Relaxed structures from a DFT study of a regular Hf-O bond near the interface of amorphous HfO2 on amorphous InGa3Zn2O8

They can include metastable forms and reference structures, such as a clean host or a free molecule. Learned potentials proposed many of the starting structures, and made any amorphous part.

A reaction's end (Ga30H2Hf40In10O160Zn20), relaxed in r2SCAN:
262
Lattice="11 0 0 0 11 0 0 0 25.96" pbc="T T T"
O 6.306 8.345 0.015
Ga 0.858 4.83 0.199
O 0.626 1.315 0.365
Ga 1.816 9.324 0.542
O 4.519 5.724 0.731
O 4.276 10.972 0.663
O 0.576 7.987 0.787
O 3.461 8.438 0.91
Zn 4.757 1.876 0.981
O 10.258 5.805 0.958
In 9.725 2.419 1.084
O 7.671 9.947 1.341
Zn 7.264 0.842 1.717
O 1.83 5.483 1.688
O 7.186 5.851 1.704
Zn 7.082 7.952 1.804
In 9.771 9.814 1.831
O 1.026 10.335 1.919
Ga 1.397 1.273 2.115
O 6.209 2.601 2.139
Zn 5.715 4.559 2.08
Ga 4.499 9.753 2.092
O 3.152 2.008 2.175
Ga 0.506 6.754 2.27
O 9.057 7.777 2.316
O 0.585 3.014 2.376
O 9.336 0.849 2.473
O 8.885 3.695 2.55
Ga 8.899 5.576 2.52
In 3.466 6.749 2.462
Zn 2.638 3.823 2.699
O 5.231 8.059 2.865
O 5.761 0.04 2.991
O 1.702 7.836 3.162
O 4.246 4.887 3.375
O 3.333 10.145 3.468
Zn 7.548 2.835 3.624
O 10.588 5.775 3.563
Zn 4.049 0.99 3.698
Ga 1.494 9.645 3.724
Ga 0.179 4.05 3.885
O 1.176 0.734 4.05
O 10.317 9.628 3.982
O 8.167 6.044 4.266
In 10.092 0.787 4.503
In 9.083 7.928 4.478
Ga 6.755 10.625 4.462
O 1.91 4.256 4.563
Ga 5.464 7.856 4.715
O 7.119 8.86 4.674
O 8.026 0.954 4.931
O 3.475 6.885 4.876
O 10.247 2.95 5.027
O 6.593 3.547 5.081
Ga 3.478 5.035 5.168
O 3.691 1.927 5.277
Ga 7.223 5.17 5.534
O 1.641 9.327 5.594
O 5.901 6.411 5.723
O 5.89 0.203 5.98
In 1.919 1.167 6.017
Ga 2.778 8.025 6.122
Zn 5.066 2.874 6.167
O 4.599 8.665 6.345
O 9.762 7.881 6.442
O 10.827 0.298 6.547
Zn 0.036 9.297 6.695
Ga 7.471 1.07 6.767
Ga 10.482 3.376 6.796
O 4.087 4.506 6.843
Ga 4.771 10.345 7.124
O 7.96 5.176 7.249
O 1.086 2.607 7.295
O 10.561 5.128 7.273
Zn 5.684 7.2 7.426
O 3.063 10.975 7.416
O 6.334 2.303 7.55
O 9.12 2.292 7.555
Ga 9.139 6.601 7.607
O 2.067 7.448 7.717
O 8.342 10.727 7.788
Ga 9.953 0.617 8.206
Zn 0.954 5.883 8.242
O 7.431 7.625 8.239
In 7.723 3.585 8.639
O 5.811 10.384 8.622
O 0.432 9.817 8.667
Ga 4.223 4.634 8.784
O 4.577 6.623 8.899
Ga 7.478 9.395 8.875
Ga 2.244 10.302 8.932
Zn 1.822 2.596 8.995
O 3.808 2.824 9.131
Zn 5.485 1.486 9.153
O 10.234 6.901 9.182
Ga 2.882 7.37 9.46
O 6.046 4.588 9.589
O 2.378 5.449 9.555
O 3.514 9.153 9.625
O 2.015 0.755 9.992
O 9.945 0.991 10.037
O 7.224 1.981 10.015
Ga 10.76 8.685 10.019
O 8.986 9.3 10.146
In 6.348 6.617 10.215
O 8.896 4.155 10.394
O 6.468 8.818 10.506
Ga 9.593 5.865 10.639
O 1.374 7.844 10.604
O 1.093 3.119 10.689
Ga 4.913 9.875 10.73
O 4.897 0.704 10.804
Ga 8.337 0.894 11.006
Zn 0.539 0.453 11.145
In 3.371 1.993 11.23
O 8.182 6.824 11.197
Ga 1.829 4.751 11.347
Zn 7.096 3.384 11.441
O 3.556 4.061 11.56
O 0.035 5.364 11.639
Ga 8.003 8.761 11.717
In 10.242 3.128 11.899
O 5.081 6.746 11.874
O 0.143 9.628 11.873
O 7.757 10.642 12.215
O 8.309 2.117 12.454
Ga 4.666 5.116 12.492
Ga 1.191 8.082 12.513
O 4.618 9.446 12.478
O 10.944 1.304 12.786
O 6.149 4.123 12.838
O 2.181 6.393 12.845
O 2.783 0.98 12.945
O 1.419 3.766 13.245
Zn 5.739 8.067 13.254
O 10.637 7.431 13.402
O 7.651 8.193 13.416
Zn 10.383 10.42 13.467
O 9.878 4.154 13.716
Zn 3.541 10.314 13.704
H 7.947 4.735 13.828
Hf 0.347 5.555 13.821
Hf 7.393 0.789 14.06
Hf 1.486 1.993 14.076
O 2.16 8.687 14.092
O 4.32 5.255 14.344
O 5.723 2.037 14.52
Zn 8.931 7.369 14.614
Hf 3.222 6.955 14.73
O 8.944 10.638 14.729
O 7.716 4.852 14.762
Hf 5.816 4.082 14.997
O 4.949 7.981 15.03
O 0.575 10.929 15.097
O 8.421 2.08 15.304
O 6.155 10.672 15.322
O 1.715 5.688 15.377
O 2.835 2.403 15.55
O 0.13 2.401 15.624
O 10.158 5.919 15.563
O 3.371 10.67 15.599
Hf 9.4 3.917 15.739
Hf 9.902 0.838 16.084
Hf 4.675 1.204 16.102
Hf 1.656 9.549 16.129
H 6.119 5.572 16.195
O 7.907 7.822 16.25
Hf 6.154 8.934 16.506
O 2.693 7.707 16.622
O 5.171 3.353 16.747
O 10.992 8.176 16.671
O 0.01 4.182 17.133
Hf 0.72 6.291 17.06
Hf 1.797 3.025 17.199
O 8.354 4.449 17.395
O 10.105 10.452 17.541
O 5.935 1.137 17.669
O 5.445 7.319 17.704
O 9.448 1.948 17.839
Hf 9.17 8.559 17.751
Hf 6.872 5.839 17.915
O 7.518 9.759 17.909
O 2.157 10.082 17.934
O 3.418 1.885 17.976
O 2.214 4.857 18.05
O 4.951 9.74 18.063
O 0.947 1.749 18.52
Hf 3.649 8.149 18.481
Hf 5.229 2.809 18.775
O 8.24 7.004 18.77
Hf 9.959 3.745 18.868
O 10.704 5.844 18.875
O 1.613 7.55 18.999
Hf 10.041 0.531 19.243
O 5.881 4.784 19.231
Hf 2.639 0.509 19.35
Hf 6.39 10.929 19.269
O 10.138 8.488 19.568
O 6.894 2.132 19.806
O 3.776 6.532 19.751
Hf 1.741 5.667 19.919
O 4.608 0.945 20.037
O 8.649 4.622 20.075
O 3.193 9.469 20.154
O 8.368 10.84 20.165
O 0.709 10.85 20.207
O 0.62 3.943 20.268
O 4.172 3.439 20.442
Hf 9.461 6.535 20.448
O 9.748 2.202 20.468
Hf 0.939 8.82 20.546
O 6.139 9.742 20.999
O 2.315 1.675 21.134
Hf 4.686 5.31 21.161
Hf 7.652 3.232 21.294
O 0.388 6.819 21.284
O 8.073 7.698 21.357
Hf 0.502 2.343 21.529
O 2.6 5.541 21.753
Hf 8.11 9.642 21.843
O 6.607 4.894 21.882
Hf 4.347 9.035 21.892
Hf 4.198 2.013 21.993
O 5.288 7.167 22.039
O 10.277 9.479 21.97
O 2.272 8.422 22.186
O 9.108 5.598 22.376
O 6.227 2.147 22.499
O 4.184 10.961 22.526
O 4.234 3.972 22.904
Hf 7.213 6.643 22.911
O 8.693 2.795 22.985
O 0.458 3.502 23.121
Hf 1.615 6.742 23.087
O 0.404 0.945 23.22
O 7.235 8.667 23.53
O 8.669 10.758 23.527
Hf 10.67 10.152 23.774
Hf 9.61 4.406 23.911
O 3.152 1.714 24.032
O 0.292 8.183 23.975
O 4.287 8.921 24.029
Hf 7.099 2.171 24.407
O 3.107 6.351 24.401
O 0.302 5.778 24.527
O 5.803 5.935 24.458
Hf 3.906 10.861 24.56
O 6.056 0.286 24.679
Hf 1.25 2.183 24.651
O 8.526 6.443 24.662
Hf 4.133 4.461 24.788
O 1.901 10.265 24.94
O 8.007 3.886 25.108
Hf 7.484 9.942 25.169
O 5.407 2.977 25.398
Hf 10.175 7.344 25.41
Hf 4.643 7.435 25.353
O 10.661 3.481 25.524
O 2.318 3.816 25.474
O 9.594 9.391 25.541
Zn 7.19 5.469 25.808
O 8.194 1.241 25.896

A reaction's end (Ga30H2Hf40In10O160Zn20), relaxed in HSE06:
262
Lattice="11 0 0 0 11 0 0 0 25.96" pbc="T T T"
O 6.265 8.411 0.018
Ga 0.852 4.865 0.172
O 0.633 1.353 0.388
Ga 1.793 9.373 0.559
O 4.495 5.764 0.736
O 4.274 10.996 0.665
O 0.496 8.088 0.837
O 10.26 5.855 0.937
O 3.427 8.471 0.914
Zn 4.754 1.897 0.996
In 9.75 2.441 1.106
O 7.703 9.975 1.308
Zn 7.286 0.86 1.704
O 1.813 5.515 1.662
O 7.171 5.861 1.709
Zn 7.065 7.976 1.788
In 9.771 9.813 1.836
O 1.025 10.377 1.947
Ga 1.395 1.292 2.143
O 6.213 2.62 2.14
Zn 5.695 4.583 2.081
Ga 4.484 9.776 2.094
O 3.143 2.03 2.19
Ga 0.497 6.776 2.26
O 9.009 7.787 2.349
O 0.581 3.024 2.403
O 9.341 0.863 2.479
O 8.895 3.731 2.543
Ga 8.885 5.617 2.531
In 3.452 6.767 2.456
Zn 2.603 3.848 2.697
O 5.202 8.078 2.865
O 5.761 0.049 2.982
O 1.706 7.851 3.144
O 4.215 4.906 3.366
O 10.584 5.791 3.543
O 3.324 10.169 3.471
Zn 7.547 2.881 3.613
Zn 4.038 1.007 3.707
Ga 1.493 9.655 3.729
Ga 0.149 4.067 3.895
O 10.288 9.635 3.977
O 1.161 0.746 4.085
O 8.18 6.044 4.297
In 10.079 0.784 4.511
In 9.042 7.95 4.495
Ga 6.736 10.633 4.459
O 1.884 4.277 4.564
Ga 5.437 7.862 4.714
O 7.086 8.869 4.67
O 3.462 6.888 4.875
O 8.019 0.932 4.95
O 10.232 2.952 5.033
O 6.594 3.561 5.085
Ga 3.453 5.044 5.159
O 3.679 1.937 5.291
Ga 7.214 5.182 5.553
O 1.604 9.297 5.584
O 5.891 6.423 5.718
O 5.862 0.203 5.972
In 1.904 1.209 6.026
Ga 2.751 8.017 6.116
Zn 5.064 2.89 6.172
O 4.566 8.666 6.336
O 9.724 7.886 6.45
O 10.796 0.304 6.566
Zn 0.01 9.302 6.697
Ga 7.437 1.055 6.766
Ga 10.45 3.376 6.803
O 4.071 4.517 6.83
Ga 4.737 10.346 7.11
O 1.055 2.614 7.305
O 10.533 5.128 7.262
O 7.941 5.165 7.27
Zn 5.648 7.199 7.426
O 3.026 10.971 7.395
O 6.323 2.291 7.559
O 9.097 2.307 7.581
Ga 9.112 6.595 7.612
O 2.043 7.42 7.698
O 8.305 10.733 7.799
Ga 9.906 0.631 8.205
Zn 0.921 5.875 8.238
O 7.399 7.621 8.226
O 5.781 10.363 8.602
In 7.685 3.577 8.667
O 0.416 9.788 8.672
Ga 4.2 4.632 8.772
O 4.539 6.627 8.904
Ga 7.447 9.38 8.864
Ga 2.211 10.309 8.914
Zn 1.796 2.603 9.009
O 3.784 2.825 9.129
Zn 5.486 1.479 9.169
O 10.191 6.871 9.199
Ga 2.84 7.36 9.437
O 6.012 4.604 9.544
O 2.349 5.432 9.549
O 3.461 9.144 9.598
O 1.988 0.753 9.987
O 9.909 0.959 10.041
Ga 10.726 8.665 10.012
O 7.196 1.998 10.061
O 8.948 9.284 10.139
In 6.312 6.6 10.207
O 8.847 4.136 10.447
O 6.426 8.796 10.488
O 1.336 7.801 10.592
O 1.045 3.124 10.695
Ga 9.553 5.843 10.666
Ga 4.868 9.842 10.698
O 4.86 0.664 10.784
Ga 8.305 0.883 11.013
Zn 0.506 0.429 11.131
In 3.368 1.975 11.208
O 8.143 6.822 11.171
Ga 1.802 4.751 11.345
Zn 7.203 3.411 11.541
O 3.509 4.027 11.565
O 10.986 5.323 11.666
Ga 7.954 8.753 11.696
O 5.121 6.636 11.905
O 0.117 9.586 11.85
In 10.26 3.094 11.957
O 7.706 10.633 12.213
O 4.531 9.345 12.415
O 8.354 2.061 12.488
Ga 4.65 5.027 12.517
Ga 1.143 8.016 12.49
O 0.009 1.277 12.81
O 2.137 6.332 12.82
O 2.828 0.957 12.926
O 6.027 3.899 12.875
Zn 5.699 8.028 13.232
O 1.407 3.73 13.269
O 10.602 7.378 13.395
O 7.61 8.188 13.392
Zn 10.424 10.399 13.465
Zn 3.444 10.22 13.625
O 9.872 4.077 13.778
Hf 0.302 5.494 13.836
Hf 7.434 0.732 14.095
Hf 1.565 1.97 14.081
O 2.095 8.611 14.07
O 4.316 5.231 14.364
Zn 8.944 7.408 14.563
Hf 3.178 6.905 14.702
O 8.962 10.605 14.722
O 5.723 1.947 14.765
Hf 5.786 3.938 14.993
O 4.896 7.955 15.015
O 7.544 4.692 15.093
O 0.567 10.814 15.083
O 8.49 2.01 15.323
O 6.156 10.576 15.292
O 1.687 5.644 15.361
O 2.996 2.374 15.536
O 3.31 10.534 15.528
O 10.118 5.883 15.57
O 0.322 2.275 15.697
Hf 9.243 3.94 15.741
H 6.49 6.098 15.665
H 5.808 6.308 15.919
Hf 9.971 0.806 16.089
Hf 4.61 0.913 16.172
O 7.948 7.832 16.21
Hf 1.593 9.439 16.15
Hf 6.169 8.884 16.476
O 2.684 7.651 16.613
O 10.973 8.1 16.706
O 5.554 4.024 17.037
O 0.001 4.123 17.113
Hf 0.678 6.192 17.052
Hf 1.819 2.991 17.156
O 10.1 10.387 17.525
O 5.987 1.254 17.631
O 8.432 4.401 17.6
O 5.463 7.306 17.724
O 9.535 1.884 17.849
Hf 9.14 8.499 17.771
O 3.528 1.913 17.914
Hf 6.821 5.687 17.924
O 7.484 9.702 17.922
O 4.907 9.843 17.858
O 2.187 10.053 17.905
O 2.197 4.841 18.018
O 1.067 1.704 18.497
Hf 3.646 8.147 18.459
Hf 5.291 2.875 18.789
O 8.219 6.899 18.759
Hf 10.001 3.709 18.884
O 10.739 5.81 18.906
O 1.647 7.557 19.023
Hf 10.089 0.475 19.239
Hf 6.423 10.985 19.231
Hf 2.692 0.501 19.318
O 6.064 4.816 19.484
O 10.125 8.454 19.575
O 3.796 6.483 19.704
O 6.918 2.147 19.812
Hf 1.77 5.655 19.908
O 4.645 0.957 20
O 3.29 9.464 20.108
O 8.378 10.846 20.12
O 8.799 4.57 20.237
O 0.777 10.806 20.174
O 0.71 3.911 20.273
O 9.873 2.127 20.438
O 4.213 3.461 20.441
Hf 9.459 6.531 20.467
Hf 0.941 8.797 20.539
O 6.152 9.778 20.934
O 2.363 1.635 21.11
Hf 4.698 5.351 21.209
Hf 7.577 3.311 21.312
O 0.397 6.812 21.289
O 8.072 7.719 21.361
Hf 0.56 2.327 21.517
O 2.621 5.583 21.753
Hf 8.106 9.665 21.812
Hf 4.382 9.075 21.879
O 10.276 9.501 21.947
Hf 4.209 2.029 21.994
O 6.603 4.938 22.016
O 5.284 7.207 22.025
O 2.29 8.449 22.142
O 6.216 2.174 22.521
O 9.11 5.711 22.478
O 4.233 10.989 22.534
O 8.687 2.826 22.931
O 4.216 3.985 22.91
Hf 7.218 6.71 22.957
O 0.465 3.49 23.121
Hf 1.626 6.784 23.076
O 0.424 0.957 23.227
O 7.156 8.753 23.48
O 8.671 10.771 23.502
Hf 10.666 10.174 23.755
Hf 9.653 4.379 23.861
O 3.154 1.726 24.024
O 0.331 8.225 23.975
O 4.259 8.947 24.024
Hf 7.089 2.232 24.421
O 3.095 6.377 24.407
O 0.295 5.806 24.504
O 5.775 5.99 24.478
Hf 3.917 10.883 24.566
O 6.073 0.338 24.71
Hf 1.261 2.193 24.667
O 8.449 6.66 24.735
Hf 4.128 4.505 24.79
O 8.012 3.976 25.027
O 1.911 10.314 24.965
Hf 7.489 9.964 25.143
O 5.406 3.029 25.415
Hf 10.184 7.376 25.393
Hf 4.615 7.478 25.366
O 10.661 3.507 25.529
O 2.314 3.841 25.464
O 9.598 9.433 25.508
Zn 7.208 5.526 25.802
O 8.211 1.339 25.898

A reaction's end (Ga30H2Hf40In10O160Zn20), relaxed in HSE06:
262
Lattice="11 0 0 0 11 0 0 0 25.96" pbc="T T T"
O 6.305 8.34 0.016
Ga 0.853 4.832 0.19
O 0.626 1.322 0.377
Ga 1.807 9.323 0.556
O 4.511 5.732 0.731
O 4.279 10.972 0.666
O 0.569 7.989 0.791
O 3.456 8.443 0.911
Zn 4.746 1.879 0.994
O 10.254 5.816 0.954
In 9.73 2.419 1.098
O 7.681 9.948 1.326
Zn 7.266 0.841 1.705
O 1.822 5.481 1.676
O 7.186 5.846 1.711
Zn 7.078 7.951 1.807
In 9.759 9.814 1.842
O 1.01 10.334 1.928
Ga 1.389 1.27 2.128
O 6.206 2.603 2.146
Zn 5.707 4.566 2.093
Ga 4.491 9.757 2.096
O 3.139 2.008 2.186
Ga 0.504 6.749 2.264
O 9.048 7.785 2.335
O 0.579 3.004 2.392
O 9.336 0.848 2.479
Ga 8.898 5.582 2.532
In 3.458 6.753 2.453
O 8.888 3.7 2.551
Zn 2.62 3.826 2.702
O 5.213 8.063 2.869
O 5.757 0.036 2.99
O 1.705 7.833 3.147
O 4.224 4.904 3.371
O 10.591 5.767 3.55
O 3.319 10.152 3.459
Zn 7.544 2.847 3.626
Zn 4.033 0.989 3.706
Ga 1.488 9.64 3.723
Ga 0.168 4.046 3.889
O 10.297 9.634 3.981
O 1.166 0.732 4.066
O 8.184 6.051 4.284
In 10.087 0.783 4.508
In 9.064 7.945 4.489
Ga 6.749 10.632 4.459
O 1.899 4.262 4.564
Ga 5.451 7.862 4.716
O 7.105 8.868 4.663
O 8.024 0.949 4.937
O 3.472 6.893 4.883
O 10.255 2.944 5.037
O 6.591 3.573 5.078
Ga 3.458 5.05 5.162
O 3.685 1.921 5.291
Ga 7.225 5.187 5.546
O 1.621 9.308 5.583
O 5.906 6.429 5.726
O 5.88 0.21 5.97
In 1.908 1.191 6.021
Ga 2.773 8.033 6.121
Zn 5.063 2.895 6.166
O 4.588 8.678 6.335
O 9.751 7.892 6.443
O 10.81 0.304 6.556
Zn 0.036 9.306 6.71
Ga 7.448 1.073 6.761
Ga 10.479 3.387 6.803
O 4.074 4.522 6.833
Ga 4.759 10.357 7.113
O 1.069 2.597 7.31
O 10.561 5.138 7.266
O 7.966 5.184 7.257
Zn 5.677 7.215 7.43
O 3.047 10.976 7.403
O 6.336 2.312 7.548
O 9.111 2.324 7.568
Ga 9.137 6.611 7.61
O 2.067 7.453 7.71
O 8.326 10.751 7.788
Ga 9.924 0.655 8.191
Zn 0.944 5.902 8.239
O 7.427 7.642 8.226
O 5.808 10.392 8.599
In 7.704 3.603 8.652
O 0.456 9.813 8.68
Ga 4.219 4.653 8.776
O 4.563 6.649 8.906
Ga 7.471 9.403 8.86
Ga 2.249 10.329 8.937
Zn 1.833 2.608 9.006
O 3.81 2.844 9.135
Zn 5.501 1.5 9.161
O 10.225 6.902 9.19
Ga 2.869 7.385 9.449
O 6.037 4.633 9.542
O 2.372 5.457 9.545
O 3.499 9.169 9.632
O 2.032 0.781 10.005
O 9.929 0.985 10.022
O 7.213 2.034 10.042
Ga 10.766 8.692 10.021
O 8.986 9.308 10.132
In 6.334 6.626 10.217
O 8.876 4.177 10.427
O 6.454 8.825 10.485
O 1.375 7.837 10.608
O 1.027 3.157 10.664
Ga 9.583 5.881 10.657
Ga 4.903 9.873 10.731
O 4.895 0.696 10.791
Ga 8.326 0.926 10.996
Zn 0.524 0.466 11.115
In 3.411 2.001 11.235
O 8.169 6.854 11.168
Ga 1.809 4.753 11.325
Zn 7.199 3.445 11.522
O 3.533 4.067 11.537
O 0.028 5.396 11.661
Ga 7.987 8.79 11.682
In 10.255 3.136 11.92
O 5.125 6.703 11.904
O 0.163 9.629 11.859
O 7.719 10.673 12.186
O 8.371 2.112 12.457
Ga 4.65 5.085 12.504
Ga 1.218 8.086 12.512
O 4.613 9.431 12.471
O 0.003 1.313 12.783
O 6.06 4.004 12.852
O 2.193 6.406 12.859
O 2.828 1.017 12.957
O 1.462 3.788 13.233
Zn 5.755 8.065 13.25
O 10.675 7.456 13.429
O 7.669 8.246 13.385
Zn 10.456 10.455 13.465
Zn 3.544 10.32 13.694
O 9.958 4.103 13.752
Hf 0.362 5.554 13.828
Hf 7.408 0.753 14.061
Hf 1.519 2.026 14.07
O 2.183 8.686 14.097
O 4.332 5.236 14.358
O 5.741 1.989 14.543
Zn 9.048 7.578 14.57
Hf 3.238 6.938 14.732
O 8.977 10.629 14.705
O 7.71 4.853 14.817
Hf 5.825 4.027 14.982
O 4.976 7.949 15.03
O 0.588 10.9 15.116
O 8.443 2.064 15.295
H 7.591 5.691 15.28
O 6.189 10.639 15.332
O 1.727 5.685 15.379
O 0.17 2.367 15.642
O 2.855 2.399 15.562
O 10.174 5.899 15.563
O 3.39 10.657 15.6
Hf 9.413 3.902 15.719
Hf 9.921 0.821 16.084
Hf 4.686 1.181 16.12
Hf 1.686 9.527 16.131
H 6.088 5.57 16.218
O 7.943 7.792 16.211
Hf 6.162 8.9 16.512
O 2.717 7.697 16.622
O 0 8.154 16.674
O 5.202 3.317 16.755
O 0.008 4.154 17.131
Hf 0.712 6.254 17.055
Hf 1.795 2.994 17.205
O 8.381 4.441 17.422
O 10.08 10.43 17.541
O 5.938 1.101 17.687
O 5.469 7.289 17.723
O 9.466 1.926 17.836
Hf 9.18 8.526 17.759
O 7.517 9.703 17.914
O 2.176 10.056 17.937
O 3.422 1.863 17.98
O 2.197 4.836 18.046
Hf 6.869 5.794 17.963
O 4.96 9.701 18.059
O 0.959 1.709 18.523
Hf 3.655 8.118 18.488
Hf 5.228 2.768 18.791
O 8.239 6.978 18.775
Hf 9.945 3.732 18.863
O 10.706 5.821 18.881
O 1.621 7.527 19.005
Hf 10.049 0.514 19.241
O 5.885 4.736 19.264
Hf 6.391 10.889 19.272
Hf 2.638 0.485 19.354
O 10.141 8.456 19.57
O 3.772 6.486 19.743
O 6.89 2.102 19.824
Hf 1.737 5.644 19.918
O 4.606 0.921 20.038
O 8.651 4.603 20.092
O 3.205 9.439 20.155
O 0.714 10.816 20.198
O 8.371 10.809 20.154
O 0.619 3.922 20.267
O 9.761 2.176 20.462
O 4.171 3.413 20.454
Hf 9.463 6.518 20.454
Hf 0.942 8.794 20.546
O 6.143 9.728 21.007
O 2.31 1.652 21.139
Hf 4.672 5.288 21.178
Hf 7.628 3.226 21.302
O 0.391 6.803 21.285
O 8.075 7.683 21.361
Hf 0.502 2.333 21.531
O 2.593 5.53 21.756
Hf 8.118 9.625 21.841
O 6.595 4.888 21.896
Hf 4.351 9.026 21.9
Hf 4.19 1.995 22.001
O 5.28 7.155 22.034
O 10.28 9.466 21.97
O 2.274 8.408 22.181
O 9.098 5.593 22.383
O 6.215 2.147 22.514
O 4.186 10.95 22.537
O 4.22 3.958 22.91
Hf 7.206 6.637 22.912
O 8.677 2.795 22.982
O 0.443 3.485 23.128
Hf 1.616 6.737 23.087
O 0.4 0.938 23.231
O 7.23 8.66 23.523
O 8.674 10.734 23.527
Hf 10.672 10.142 23.773
Hf 9.606 4.397 23.91
O 3.141 1.699 24.038
O 0.302 8.178 23.978
O 4.283 8.917 24.033
Hf 7.086 2.18 24.419
O 3.108 6.348 24.403
O 0.298 5.773 24.523
O 5.796 5.938 24.463
Hf 3.905 10.854 24.569
O 6.064 0.284 24.691
Hf 1.243 2.18 24.659
O 8.526 6.452 24.66
Hf 4.126 4.466 24.788
O 1.905 10.262 24.957
O 7.995 3.898 25.09
Hf 7.487 9.93 25.16
O 5.394 2.982 25.407
Hf 10.179 7.341 25.407
Hf 4.639 7.435 25.36
O 10.654 3.482 25.535
O 2.31 3.816 25.467
O 9.597 9.383 25.539
Zn 7.199 5.483 25.809
O 8.198 1.27 25.902
